Relaxed structures: P-4m2 Si3Ge(112) [diamond structure (110)] on P4/nmm SnO(001)

2 cells of Si3Ge(112) on 6 of SnO(001), with [11-1] along [100]; the film is strained by +4.1% and −2.1% in the plane and −1.0% along its normal. The learned potential PET-MAD placed the film on the substrate, for up to three pairs of terminations. DFT then relaxed up to 6 Å on each side of the interface, with the rest of the substrate held and the rest of the film rigid, and the same atoms of each slab alone.

The interface (Ge24H8O60Si72Sn60), relaxed in r2SCAN+rVV10:
224
Lattice="7.5945 0 0 0 11.3917 0 0 0 60.48" pbc="T T F"
Sn 3.792 1.901 7.157
Sn 7.59 1.901 7.157
Sn 3.792 5.698 7.157
Sn 7.59 5.698 7.157
Sn 3.792 9.496 7.157
Sn 7.59 9.496 7.157
O 3.792 0.003 8.318
O 7.589 0.003 8.318
O 1.893 1.902 8.319
O 5.69 1.902 8.319
O 3.792 3.801 8.318
O 7.589 3.801 8.318
O 1.893 5.699 8.319
O 5.69 5.699 8.319
O 3.792 7.598 8.318
O 7.589 7.598 8.318
O 1.893 9.496 8.319
O 5.69 9.496 8.319
Sn 1.894 0.003 9.471
Sn 5.692 0.003 9.471
Sn 1.894 3.8 9.471
Sn 5.692 3.8 9.471
Sn 1.894 7.598 9.471
Sn 5.692 7.598 9.471
Sn 0 1.899 12.062
Sn 3.797 1.899 12.062
Sn 0 5.696 12.062
Sn 3.797 5.696 12.062
Sn 0 9.493 12.062
Sn 3.797 9.493 12.062
O 0 0 13.214
O 3.797 0 13.214
O 1.899 1.899 13.214
O 5.696 1.899 13.214
O 0 3.797 13.214
O 3.797 3.797 13.214
O 1.899 5.696 13.214
O 5.696 5.696 13.214
O 0 7.594 13.214
O 3.797 7.594 13.214
O 1.899 9.493 13.214
O 5.696 9.493 13.214
Sn 1.899 0 14.366
Sn 5.696 0 14.366
Sn 1.899 3.797 14.366
Sn 5.696 3.797 14.366
Sn 1.899 7.594 14.366
Sn 5.696 7.594 14.366
Sn 0 1.899 16.833
Sn 3.797 1.899 16.833
Sn 0 5.696 16.833
Sn 3.797 5.696 16.833
Sn 0 9.493 16.833
Sn 3.797 9.493 16.833
O 0 0 17.985
O 3.797 0 17.985
O 1.899 1.899 17.985
O 5.696 1.899 17.985
O 0 3.797 17.985
O 3.797 3.797 17.985
O 1.899 5.696 17.985
O 5.696 5.696 17.985
O 0 7.594 17.985
O 3.797 7.594 17.985
O 1.899 9.493 17.985
O 5.696 9.493 17.985
Sn 1.899 0 19.136
Sn 5.696 0 19.136
Sn 1.899 3.797 19.136
Sn 5.696 3.797 19.136
Sn 1.899 7.594 19.136
Sn 5.696 7.594 19.136
Sn 0 1.899 21.604
Sn 3.797 1.899 21.604
Sn 0 5.696 21.604
Sn 3.797 5.696 21.604
Sn 0 9.493 21.604
Sn 3.797 9.493 21.604
O 0 0 22.755
O 3.797 0 22.755
O 1.899 1.899 22.755
O 5.696 1.899 22.755
O 0 3.797 22.755
O 3.797 3.797 22.755
O 1.899 5.696 22.755
O 5.696 5.696 22.755
O 0 7.594 22.755
O 3.797 7.594 22.755
O 1.899 9.493 22.755
O 5.696 9.493 22.755
Sn 1.899 0 23.907
Sn 5.696 0 23.907
Sn 1.899 3.797 23.907
Sn 5.696 3.797 23.907
Sn 1.899 7.594 23.907
Sn 5.696 7.594 23.907
Sn 0.021 9.409 26.282
Sn 3.78 9.414 26.256
Sn 3.847 2.007 26.539
Sn 7.546 2.032 26.551
Sn 3.812 5.578 26.571
Sn 7.581 5.572 26.585
O 0.154 7.606 27.403
O 3.643 7.611 27.38
O 5.686 9.4 27.443
O 1.911 9.569 27.396
O 1.9 1.752 27.479
O 5.693 5.927 27.552
O 3.839 11.303 27.562
O 7.554 11.291 27.597
O 5.697 1.755 27.733
O 1.907 5.569 27.764
O 3.953 3.77 27.87
O 7.414 3.775 27.861
Sn 1.904 11.33 28.477
Sn 5.69 11.213 28.558
Sn 1.91 7.593 28.651
Sn 5.674 7.62 28.716
Sn 5.696 3.46 29.212
Sn 1.972 3.752 29.153
Si 3.876 1.788 30.843
Ge 7.55 1.803 30.817
Si 3.841 7.014 30.882
Ge 7.575 7.023 30.871
Si 1.942 0.402 31.023
Si 5.679 5.522 31.027
Si 5.684 0.269 31.122
Si 1.949 5.665 31.089
Si 3.85 8.542 32.706
Ge 1.919 9.989 32.697
Si 7.583 8.545 32.755
Si 5.713 9.971 32.783
Si 3.844 2.879 32.92
Si 7.581 2.868 32.953
Ge 1.912 4.262 32.985
Si 5.716 4.281 32.992
Si 0.024 7.179 34.731
Ge 3.806 7.182 34.728
Si 1.895 11.35 34.733
Si 5.735 11.362 34.732
Si 0.02 1.392 34.78
Ge 3.811 1.394 34.782
Si 1.894 5.746 34.821
Si 5.734 5.762 34.793
Si 0.047 2.839 36.672
Si 3.788 2.864 36.701
Si 1.912 4.289 36.68
Ge 5.724 4.274 36.693
Si 0.047 8.535 36.672
Si 3.788 8.56 36.701
Si 1.912 9.985 36.68
Ge 5.724 9.97 36.693
Si 5.678 0.016 38.62
Ge 0.019 1.427 38.612
Si 3.802 1.442 38.599
Si 1.937 5.687 38.591
Si 5.678 5.712 38.62
Ge 0.019 7.122 38.612
Si 3.802 7.137 38.599
Si 1.937 11.383 38.591
Si 3.827 2.839 40.51
Si 7.568 2.864 40.539
Ge 1.909 4.274 40.531
Si 5.692 4.289 40.518
Si 3.827 8.535 40.51
Si 7.568 8.56 40.539
Ge 1.909 9.97 40.531
Si 5.692 9.985 40.518
Si 7.581 1.442 42.437
Si 5.716 5.687 42.429
Si 7.581 7.137 42.437
Si 5.716 11.383 42.429
Si 1.863 0.016 42.458
Ge 3.798 1.427 42.45
Si 1.863 5.712 42.458
Ge 3.798 7.122 42.45
Si 0.012 2.839 44.348
Si 0.012 8.535 44.348
Si 3.753 2.864 44.377
Si 1.877 4.289 44.356
Ge 5.688 4.274 44.37
Si 3.753 8.56 44.377
Si 1.877 9.985 44.356
Ge 5.688 9.97 44.37
Si 5.643 0.016 46.297
Si 3.766 1.442 46.275
Ge 7.578 1.427 46.289
Si 1.901 5.687 46.267
Si 5.643 5.712 46.297
Si 3.766 7.137 46.275
Ge 7.578 7.122 46.289
Si 1.901 11.383 46.267
Si 3.806 2.849 48.175
Si 7.547 2.862 48.214
Ge 1.886 4.277 48.204
Si 5.673 4.291 48.188
Si 3.806 8.544 48.175
Si 7.547 8.558 48.214
Ge 1.886 9.973 48.204
Si 5.673 9.987 48.188
Si 1.859 0.024 50.125
Si 5.704 0.006 50.089
Ge 3.788 1.436 50.12
Si 7.574 1.433 50.095
Si 1.859 5.72 50.125
Si 5.704 5.702 50.089
Ge 3.788 7.132 50.12
Si 7.574 7.129 50.095
Si 0.008 2.852 51.968
Si 3.76 2.909 52.002
Si 1.867 4.267 51.972
Ge 5.7 4.258 51.984
Si 0.008 8.547 51.968
Si 3.76 8.604 52.002
Si 1.867 9.963 51.972
Ge 5.7 9.954 51.984
H 0.017 2.04 53.222
H 3.761 2.084 53.248
H 1.833 5.064 53.236
H 0.017 7.736 53.222
H 3.761 7.78 53.248
H 1.833 10.76 53.236
H 5.732 5.115 53.263
H 5.732 10.811 53.263

The strained slab of P-4m2 Si3Ge(112) [diamond structure (110)] alone (Ge24H8Si72), relaxed in r2SCAN+rVV10:
104
Lattice="7.5945 0 0 0 11.3917 0 0 0 35.84" pbc="T T F"
Ge 7.581 1.448 6.64
Ge 7.581 7.143 6.639
Si 3.831 1.26 6.913
Si 3.831 6.955 6.913
Si 1.85 0.219 7.467
Si 5.772 0.158 7.501
Si 1.85 5.914 7.466
Si 5.772 5.853 7.5
Si 7.588 2.554 8.845
Si 3.837 2.666 8.802
Ge 1.879 4.014 8.844
Si 7.588 8.25 8.844
Si 3.837 8.362 8.802
Ge 1.879 9.709 8.844
Si 5.751 4.005 8.885
Si 5.751 9.7 8.886
Si 0.022 1.222 10.786
Ge 3.812 1.257 10.764
Si 1.9 5.5 10.786
Si 5.732 5.504 10.761
Si 0.022 6.918 10.786
Ge 3.812 6.952 10.764
Si 1.9 11.196 10.786
Si 5.732 11.2 10.761
Si 0.047 2.64 12.688
Si 3.788 2.665 12.717
Si 1.912 4.09 12.696
Ge 5.723 4.075 12.709
Si 0.047 8.336 12.688
Si 3.788 8.361 12.717
Si 1.912 9.786 12.696
Ge 5.723 9.771 12.709
Ge 0.019 1.227 14.629
Si 3.801 1.242 14.615
Si 1.936 5.488 14.607
Si 5.678 5.513 14.636
Ge 0.019 6.923 14.629
Si 3.801 6.938 14.615
Si 1.936 11.184 14.607
Si 5.678 11.209 14.636
Si 3.826 2.64 16.526
Ge 1.908 4.075 16.548
Si 5.691 4.09 16.534
Si 3.826 8.336 16.526
Ge 1.908 9.771 16.548
Si 5.691 9.786 16.534
Si 7.568 2.665 16.555
Si 7.568 8.361 16.555
Si 5.716 5.488 18.445
Si 5.716 11.184 18.445
Ge 3.798 1.227 18.467
Si 7.581 1.242 18.453
Si 1.863 5.513 18.474
Ge 3.798 6.923 18.467
Si 7.581 6.938 18.453
Si 1.863 11.209 18.474
Si 0.011 2.64 20.364
Si 3.753 2.665 20.394
Si 1.876 4.09 20.372
Ge 5.688 4.075 20.386
Si 0.011 8.336 20.364
Si 3.753 8.361 20.394
Si 1.876 9.786 20.372
Ge 5.688 9.771 20.386
Si 3.766 1.242 22.291
Ge 7.577 1.227 22.305
Si 1.901 5.488 22.284
Si 5.642 5.513 22.313
Si 3.766 6.938 22.291
Ge 7.577 6.923 22.305
Si 1.901 11.184 22.284
Si 5.642 11.209 22.313
Si 3.805 2.649 24.191
Si 7.546 2.663 24.23
Ge 1.885 4.077 24.221
Si 5.673 4.092 24.204
Si 3.805 8.345 24.191
Si 7.546 8.359 24.23
Ge 1.885 9.773 24.221
Si 5.673 9.787 24.204
Ge 3.788 1.237 26.136
Si 7.574 1.234 26.111
Si 1.858 5.52 26.141
Si 5.703 5.502 26.105
Ge 3.788 6.933 26.136
Si 7.574 6.929 26.111
Si 1.858 11.216 26.141
Si 5.703 11.198 26.105
Si 0.008 2.652 27.984
Si 3.76 2.709 28.019
Si 1.866 4.068 27.988
Ge 5.699 4.059 28.001
Si 0.008 8.348 27.984
Si 3.76 8.405 28.019
Si 1.866 9.764 27.988
Ge 5.699 9.755 28.001
H 0.017 1.841 29.238
H 0.017 7.537 29.238
H 3.761 1.885 29.265
H 1.833 4.865 29.252
H 5.732 4.915 29.279
H 3.761 7.581 29.265
H 1.833 10.561 29.252
H 5.732 10.611 29.279
